Relaxed structures from a DFT study of these cases:
- aniline adsorbed on Si(100)-(2×1), with one NH2 and one H on each dimer, and every NH2 on the same side of the row
- the reaction aniline → NHPh* + H* (by N-H scission, opening one of the surface's Si-Si bonds) on Si(100)-(2×1), with one NH2 and one H on each dimer, and every NH2 on the same side of the row
- the reaction NH2* + aniline → NHPh* + NH3 on Si(100)-(2×1), with one NH2 and one H on each dimer, and every NH2 on the same side of the row
- the reaction Si-H* + aniline → Si-NHPh* + H2 on Si(100)-(2×1), with one NH2 and one H on each dimer, and every NH2 on the same side of the row

They can include metastable forms and reference structures, such as a clean host or a free molecule. Learned potentials proposed many of the starting structures, and made any amorphous part.

A slab (H28N4Si56), relaxed in r2SCAN+rVV10 with the first 32 atoms held:
88
Lattice="10.8715 0 0 0 10.8715 0 0 0 32.5" pbc="T T F"
H 0.806 0.806 6.006
H 6.239 0.804 6
H 1.912 1.912 6.006
H 7.35 1.914 6
H 3.524 3.524 6.006
H 8.957 3.522 6
H 4.63 4.63 6.006
H 10.068 4.632 6
H 0.804 6.239 6
H 6.242 6.242 6.006
H 7.348 7.348 6.006
H 1.914 7.35 6
H 3.522 8.957 6
H 8.959 8.959 6.006
H 4.632 10.068 6
H 10.066 10.066 6.006
Si 0 0 6.928
Si 5.436 0 6.928
Si 2.718 2.718 6.928
Si 8.154 2.718 6.928
Si 0 5.436 6.928
Si 5.436 5.436 6.928
Si 2.718 8.154 6.928
Si 8.154 8.154 6.928
Si 4.077 1.359 8.287
Si 9.513 1.359 8.287
Si 1.359 4.077 8.287
Si 6.795 4.077 8.287
Si 4.077 6.795 8.287
Si 9.513 6.795 8.287
Si 1.359 9.513 8.287
Si 6.795 9.513 8.287
Si 8.131 0.024 9.645
Si 5.461 2.695 9.642
Si 10.849 2.741 9.644
Si 8.176 5.412 9.642
Si 2.695 5.46 9.644
Si 0.022 8.135 9.644
Si 5.412 8.176 9.643
Si 2.737 10.85 9.644
Si 1.354 1.357 10.923
Si 4.08 4.076 10.916
Si 6.795 6.793 10.917
Si 9.514 9.517 10.924
Si 6.799 1.363 11.084
Si 9.51 4.075 11.082
Si 1.357 6.798 11.081
Si 4.075 9.513 11.079
Si 2.727 2.71 12.23
Si 5.442 5.429 12.237
Si 8.159 8.146 12.233
Si 10.867 0.005 12.253
Si 8.166 2.71 12.489
Si 0 5.433 12.476
Si 2.719 8.153 12.481
Si 5.442 10.866 12.473
Si 4.017 1.43 13.721
Si 1.44 4.002 13.707
Si 6.728 4.144 13.726
Si 4.148 6.712 13.719
Si 9.442 6.863 13.729
Si 6.861 9.422 13.714
Si 1.286 9.583 13.732
Si 9.585 1.283 13.762
Si 2.219 0.508 14.934
Si 4.921 3.235 14.929
Si 7.641 5.947 14.94
Si 10.364 8.658 14.946
Si 0.53 2.232 14.967
Si 3.196 4.949 14.96
Si 5.917 7.642 14.964
Si 8.633 10.339 14.966
H 2.591 0.139 16.34
H 5.298 2.851 16.328
H 8.02 5.57 16.34
H 10.73 8.291 16.35
N 2.647 5.464 16.52
N 0.294 2.764 16.618
N 5.397 7.965 16.598
N 8.096 10.585 16.612
H 7.293 0.317 16.736
H 4.522 8.468 16.686
H 10.467 3.481 16.768
H 2.1 4.792 17.045
H 3.317 5.931 17.117
H 6.088 8.406 17.194
H 0.196 2.051 17.328
H 8.797 10.822 17.301

A slab (C6H32N4Si56), relaxed in r2SCAN+rVV10 with the first 32 atoms held:
98
Lattice="10.8715 0 0 0 10.8715 0 0 0 32.5" pbc="T T F"
H 0.806 0.806 6.006
H 6.239 0.804 6
H 1.912 1.912 6.006
H 7.35 1.914 6
H 3.524 3.524 6.006
H 8.957 3.522 6
H 4.63 4.63 6.006
H 10.068 4.632 6
H 0.804 6.239 6
H 6.242 6.242 6.006
H 7.348 7.348 6.006
H 1.914 7.35 6
H 3.522 8.957 6
H 8.959 8.959 6.006
H 4.632 10.068 6
H 10.066 10.066 6.006
Si 0 0 6.928
Si 5.436 0 6.928
Si 2.718 2.718 6.928
Si 8.154 2.718 6.928
Si 0 5.436 6.928
Si 5.436 5.436 6.928
Si 2.718 8.154 6.928
Si 8.154 8.154 6.928
Si 4.077 1.359 8.287
Si 9.513 1.359 8.287
Si 1.359 4.077 8.287
Si 6.795 4.077 8.287
Si 4.077 6.795 8.287
Si 9.513 6.795 8.287
Si 1.359 9.513 8.287
Si 6.795 9.513 8.287
Si 8.131 0.02 9.645
Si 5.461 2.687 9.642
Si 10.848 2.743 9.645
Si 8.175 5.42 9.643
Si 2.695 5.459 9.64
Si 0.016 8.133 9.647
Si 5.413 8.18 9.648
Si 2.744 10.85 9.641
Si 1.364 1.359 10.915
Si 4.074 4.068 10.907
Si 6.801 6.804 10.926
Si 9.504 9.51 10.932
Si 6.792 1.347 11.085
Si 9.509 4.083 11.078
Si 1.36 6.796 11.076
Si 4.082 9.523 11.086
Si 2.722 2.714 12.237
Si 5.447 5.415 12.214
Si 0.015 10.865 12.229
Si 8.145 8.16 12.273
Si 8.156 2.708 12.467
Si 0.006 5.436 12.475
Si 2.721 8.159 12.47
Si 5.442 10.864 12.51
Si 9.611 1.298 13.698
Si 4.007 1.442 13.739
Si 1.439 4.008 13.719
Si 6.721 4.131 13.712
Si 4.156 6.707 13.678
Si 9.459 6.869 13.734
Si 1.289 9.581 13.731
Si 6.863 9.437 13.793
Si 2.213 0.505 14.94
Si 7.67 5.907 14.914
Si 10.349 8.689 14.946
Si 0.523 2.225 14.964
Si 4.923 3.243 14.957
Si 3.221 4.962 14.95
Si 5.928 7.582 14.956
Si 8.645 10.448 14.967
H 2.573 0.138 16.347
H 8.029 5.51 16.312
H 10.74 8.305 16.344
H 5.297 2.88 16.358
N 8.189 0.265 16.479
N 0.24 2.69 16.617
N 2.864 5.547 16.567
H 2.054 6.157 16.614
N 5.31 7.783 16.578
H 4.39 7.385 16.738
H 8.688 1.07 16.827
H 10.474 3.447 16.823
H 7.947 8.188 16.832
H 7.784 10.586 17.223
H 0.197 1.979 17.333
H 2.745 4.826 17.268
C 6 8.05 17.749
C 7.385 8.26 17.758
C 8.057 8.526 18.945
H 9.13 8.68 18.918
H 4.242 7.951 18.981
C 5.315 8.11 18.973
C 5.993 8.374 20.15
C 7.369 8.588 20.15
H 5.44 8.417 21.081
H 7.895 8.794 21.074

A slab (C6H32N4Si56), relaxed in r2SCAN+rVV10 with the first 32 atoms held:
98
Lattice="10.8715 0 0 0 10.8715 0 0 0 32.5" pbc="T T F"
H 0.806 0.806 6.006
H 6.239 0.804 6
H 1.912 1.912 6.006
H 7.35 1.914 6
H 3.524 3.524 6.006
H 8.957 3.522 6
H 4.63 4.63 6.006
H 10.068 4.632 6
H 0.804 6.239 6
H 6.242 6.242 6.006
H 7.348 7.348 6.006
H 1.914 7.35 6
H 3.522 8.957 6
H 8.959 8.959 6.006
H 4.632 10.068 6
H 10.066 10.066 6.006
Si 0 0 6.928
Si 5.436 0 6.928
Si 2.718 2.718 6.928
Si 8.154 2.718 6.928
Si 0 5.436 6.928
Si 5.436 5.436 6.928
Si 2.718 8.154 6.928
Si 8.154 8.154 6.928
Si 4.077 1.359 8.287
Si 9.513 1.359 8.287
Si 1.359 4.077 8.287
Si 6.795 4.077 8.287
Si 4.077 6.795 8.287
Si 9.513 6.795 8.287
Si 1.359 9.513 8.287
Si 6.795 9.513 8.287
Si 8.131 0.021 9.645
Si 5.459 2.691 9.641
Si 10.85 2.743 9.644
Si 8.174 5.42 9.644
Si 2.692 5.46 9.644
Si 0.02 8.132 9.644
Si 5.413 8.178 9.646
Si 2.745 10.848 9.642
Si 1.364 1.358 10.914
Si 4.074 4.072 10.911
Si 6.798 6.804 10.928
Si 9.51 9.509 10.925
Si 6.789 1.351 11.082
Si 9.513 4.085 11.077
Si 1.356 6.799 11.084
Si 4.079 9.514 11.086
Si 2.727 2.709 12.236
Si 5.441 5.423 12.224
Si 0.014 10.863 12.226
Si 8.151 8.162 12.262
Si 8.162 2.711 12.46
Si 10.87 5.441 12.487
Si 2.717 8.156 12.484
Si 5.444 10.856 12.495
Si 9.611 1.297 13.692
Si 4.007 1.422 13.729
Si 1.444 4.008 13.714
Si 6.721 4.127 13.704
Si 4.149 6.704 13.706
Si 9.441 6.875 13.748
Si 1.282 9.584 13.738
Si 6.886 9.453 13.772
Si 2.201 0.516 14.944
Si 4.926 3.224 14.927
Si 7.638 5.915 14.926
Si 5.921 7.63 14.945
Si 0.507 2.243 14.958
Si 3.208 4.943 14.963
Si 10.353 8.68 14.968
Si 8.685 10.434 14.982
H 2.576 0.14 16.345
H 5.318 2.853 16.325
H 8.012 5.492 16.313
H 10.738 8.308 16.365
N 2.664 5.446 16.532
N 5.259 8.025 16.53
H 4.286 8.306 16.5
N 8.447 0.205 16.579
H 7.952 1.087 16.63
N 0.167 2.769 16.587
H 10.515 3.633 16.663
H 2.119 4.768 17.051
H 3.347 5.881 17.14
H 10.599 2.073 17.179
H 7.773 7.505 17.282
H 8.093 10.453 17.296
C 5.929 8.567 17.626
C 7.254 8.215 17.915
H 4.256 9.761 18.26
C 5.279 9.47 18.478
C 7.898 8.745 19.025
H 8.922 8.453 19.228
C 5.933 9.998 19.58
C 7.248 9.642 19.865
H 5.41 10.698 20.22
H 7.756 10.058 20.726

A slab (H28N4Si56), relaxed in r2SCAN+rVV10 with the first 32 atoms held:
88
Lattice="10.8715 0 0 0 10.8715 0 0 0 32.5" pbc="T T F"
H 0.806 0.806 6.006
H 6.239 0.804 6
H 1.912 1.912 6.006
H 7.35 1.914 6
H 3.524 3.524 6.006
H 8.957 3.522 6
H 4.63 4.63 6.006
H 10.068 4.632 6
H 0.804 6.239 6
H 6.242 6.242 6.006
H 7.348 7.348 6.006
H 1.914 7.35 6
H 3.522 8.957 6
H 8.959 8.959 6.006
H 4.632 10.068 6
H 10.066 10.066 6.006
Si 0 0 6.928
Si 5.436 0 6.928
Si 2.718 2.718 6.928
Si 8.154 2.718 6.928
Si 0 5.436 6.928
Si 5.436 5.436 6.928
Si 2.718 8.154 6.928
Si 8.154 8.154 6.928
Si 4.077 1.359 8.287
Si 9.513 1.359 8.287
Si 1.359 4.077 8.287
Si 6.795 4.077 8.287
Si 4.077 6.795 8.287
Si 9.513 6.795 8.287
Si 1.359 9.513 8.287
Si 6.795 9.513 8.287
Si 8.13 0.023 9.645
Si 5.459 2.693 9.642
Si 10.849 2.742 9.643
Si 8.176 5.417 9.644
Si 2.694 5.46 9.644
Si 0.019 8.133 9.644
Si 5.413 8.177 9.644
Si 2.742 10.849 9.642
Si 1.361 1.36 10.916
Si 4.078 4.074 10.915
Si 6.797 6.8 10.923
Si 9.509 9.511 10.924
Si 6.792 1.356 11.084
Si 9.512 4.079 11.079
Si 1.356 6.798 11.081
Si 4.08 9.515 11.082
Si 2.726 2.711 12.235
Si 5.444 5.427 12.229
Si 0.008 10.867 12.232
Si 8.148 8.159 12.253
Si 8.16 2.712 12.473
Si 0.001 5.435 12.48
Si 2.721 8.155 12.476
Si 5.444 10.859 12.49
Si 9.603 1.293 13.713
Si 4.01 1.427 13.725
Si 1.442 4.006 13.716
Si 6.725 4.138 13.72
Si 4.151 6.713 13.706
Si 9.443 6.868 13.731
Si 1.291 9.586 13.728
Si 6.871 9.44 13.762
Si 2.208 0.514 14.94
Si 4.92 3.233 14.927
Si 7.646 5.936 14.934
Si 10.37 8.661 14.944
Si 0.512 2.238 14.963
Si 3.204 4.956 14.959
Si 5.919 7.624 14.966
Si 8.687 10.391 14.965
H 2.584 0.135 16.34
H 5.305 2.855 16.326
H 8.017 5.561 16.338
H 10.737 8.294 16.348
N 2.682 5.495 16.519
N 8.445 0.054 16.613
N 0.189 2.762 16.597
N 5.377 7.858 16.614
H 7.826 0.844 16.745
H 10.539 3.626 16.678
H 4.617 8.513 16.748
H 2.188 4.826 17.095
H 3.356 6.016 17.065
H 10.632 2.067 17.197
H 6.081 8.02 17.32
H 8.236 10.222 17.307

A slab (C6H33N5Si56), relaxed in r2SCAN+rVV10 with the first 32 atoms held:
100
Lattice="10.8715 0 0 0 10.8715 0 0 0 32.5" pbc="T T F"
H 0.806 0.806 6.006
H 6.239 0.804 6
H 1.912 1.912 6.006
H 7.35 1.914 6
H 3.524 3.524 6.006
H 8.957 3.522 6
H 4.63 4.63 6.006
H 10.068 4.632 6
H 0.804 6.239 6
H 6.242 6.242 6.006
H 7.348 7.348 6.006
H 1.914 7.35 6
H 3.522 8.957 6
H 8.959 8.959 6.006
H 4.632 10.068 6
H 10.066 10.066 6.006
Si 0 0 6.928
Si 5.436 0 6.928
Si 2.718 2.718 6.928
Si 8.154 2.718 6.928
Si 0 5.436 6.928
Si 5.436 5.436 6.928
Si 2.718 8.154 6.928
Si 8.154 8.154 6.928
Si 4.077 1.359 8.287
Si 9.513 1.359 8.287
Si 1.359 4.077 8.287
Si 6.795 4.077 8.287
Si 4.077 6.795 8.287
Si 9.513 6.795 8.287
Si 1.359 9.513 8.287
Si 6.795 9.513 8.287
Si 8.13 0.028 9.642
Si 5.459 2.701 9.647
Si 10.845 2.741 9.64
Si 8.171 5.414 9.645
Si 2.705 5.458 9.649
Si 0.027 8.131 9.642
Si 5.41 8.173 9.644
Si 2.74 10.845 9.642
Si 1.354 1.356 10.909
Si 4.093 4.088 10.939
Si 6.784 6.789 10.926
Si 9.517 9.519 10.91
Si 6.793 1.364 11.082
Si 9.507 4.074 11.077
Si 1.371 6.8 11.081
Si 4.071 9.504 11.081
Si 2.719 2.709 12.218
Si 8.148 8.164 12.214
Si 0.004 10.869 12.238
Si 5.448 5.443 12.29
Si 8.158 2.715 12.487
Si 0.01 5.431 12.457
Si 2.727 8.145 12.502
Si 5.434 10.861 12.466
Si 9.597 1.289 13.726
Si 3.995 1.416 13.699
Si 1.438 3.998 13.7
Si 9.453 6.878 13.675
Si 6.876 9.448 13.709
Si 1.284 9.584 13.733
Si 6.744 4.136 13.773
Si 4.159 6.734 13.788
Si 2.203 0.515 14.941
Si 4.906 3.2 14.918
Si 7.7 5.965 14.942
Si 10.345 8.665 14.927
Si 0.509 2.24 14.965
Si 3.187 4.93 14.969
Si 5.983 7.68 14.989
Si 8.654 10.389 14.962
H 2.593 0.146 16.34
H 5.246 2.762 16.309
H 10.708 8.263 16.325
N 2.583 5.365 16.535
N 8.39 5.701 16.544
N 8.325 0.003 16.601
N 0.188 2.782 16.599
N 5.796 8.215 16.637
H 7.895 0.91 16.725
H 10.368 3.523 16.665
H 9.329 6.061 16.664
H 5.839 4.991 16.85
H 5.172 8.989 16.819
H 2.042 4.661 17.024
H 10.793 2.051 17.249
H 3.168 5.887 17.171
H 7.832 10.192 17.166
H 5.724 7.52 17.369
C 7.731 5.494 17.747
C 6.379 5.129 17.781
H 4.688 4.616 18.982
C 5.73 4.918 18.99
C 8.406 5.646 18.967
H 9.452 5.935 18.96
C 6.405 5.073 20.194
C 7.748 5.439 20.168
H 5.898 4.908 21.136
H 8.292 5.567 21.097

A slab (C6H35N5Si56), relaxed in r2SCAN+rVV10 with the first 32 atoms held:
102
Lattice="10.8715 0 0 0 10.8715 0 0 0 32.5" pbc="T T F"
H 0.806 0.806 6.005
H 6.239 0.804 6
H 1.912 1.912 6.005
H 7.35 1.914 6
H 3.524 3.524 6.005
H 8.957 3.522 6
H 4.63 4.63 6.005
H 10.068 4.632 6
H 0.804 6.239 6
H 6.242 6.242 6.005
H 7.348 7.348 6.005
H 1.914 7.35 6
H 3.522 8.957 6
H 8.959 8.959 6.005
H 4.632 10.068 6
H 10.066 10.066 6.005
Si 0 0 6.928
Si 5.436 0 6.928
Si 2.718 2.718 6.928
Si 8.154 2.718 6.928
Si 0 5.436 6.928
Si 5.436 5.436 6.928
Si 2.718 8.154 6.928
Si 8.154 8.154 6.928
Si 4.077 1.359 8.287
Si 9.513 1.359 8.287
Si 1.359 4.077 8.287
Si 6.795 4.077 8.287
Si 4.077 6.795 8.287
Si 9.513 6.795 8.287
Si 1.359 9.513 8.287
Si 6.795 9.513 8.287
Si 8.133 0.023 9.642
Si 5.46 2.7 9.646
Si 10.848 2.74 9.641
Si 8.172 5.411 9.645
Si 2.696 5.461 9.643
Si 0.026 8.133 9.644
Si 5.41 8.175 9.641
Si 2.738 10.846 9.644
Si 1.352 1.355 10.919
Si 4.081 4.088 10.925
Si 6.783 6.79 10.92
Si 9.518 9.517 10.919
Si 6.801 1.363 11.079
Si 9.511 4.069 11.079
Si 1.364 6.797 11.083
Si 4.073 9.506 11.08
Si 2.726 2.712 12.222
Si 8.16 8.143 12.216
Si 10.868 0.004 12.253
Si 5.433 5.44 12.266
Si 8.168 2.705 12.49
Si 0.003 5.429 12.467
Si 2.725 8.145 12.495
Si 5.444 10.863 12.461
Si 4.018 1.425 13.7
Si 1.436 3.995 13.705
Si 6.738 4.144 13.73
Si 9.437 6.854 13.703
Si 6.882 9.437 13.693
Si 1.289 9.58 13.729
Si 9.588 1.278 13.767
Si 4.148 6.724 13.778
Si 2.231 0.506 14.92
Si 4.933 3.216 14.918
Si 7.641 5.956 14.934
Si 10.361 8.64 14.916
Si 0.534 2.22 14.972
Si 3.2 4.911 14.968
Si 5.94 7.7 14.97
Si 8.651 10.329 14.978
H 2.649 0.158 16.311
H 5.292 2.829 16.323
H 8.038 5.581 16.331
H 10.696 8.244 16.311
N 5.508 8.355 16.521
N 0.285 2.722 16.635
N 2.625 5.278 16.585
N 8.165 10.547 16.64
H 10.399 3.378 16.787
H 7.588 0.475 16.867
H 1.942 4.596 16.91
H 6.215 8.961 16.928
H 5.115 7.753 17.232
H 0.196 1.967 17.305
H 3.342 5.359 17.297
H 2.317 7.405 17.251
H 3.028 8.938 17.252
H 8.863 10.408 17.361
N 2.456 8.275 17.756
C 1.344 8.78 18.397
H 0.361 6.873 18.523
H 2.058 10.81 18.481
C 1.242 10.14 18.727
C 0.291 7.928 18.766
C 10.036 8.426 19.4
C 0.109 10.627 19.365
H 0.057 0.809 19.622
H 9.23 7.748 19.657
C 9.925 9.782 19.698
H 9.047 10.166 20.203
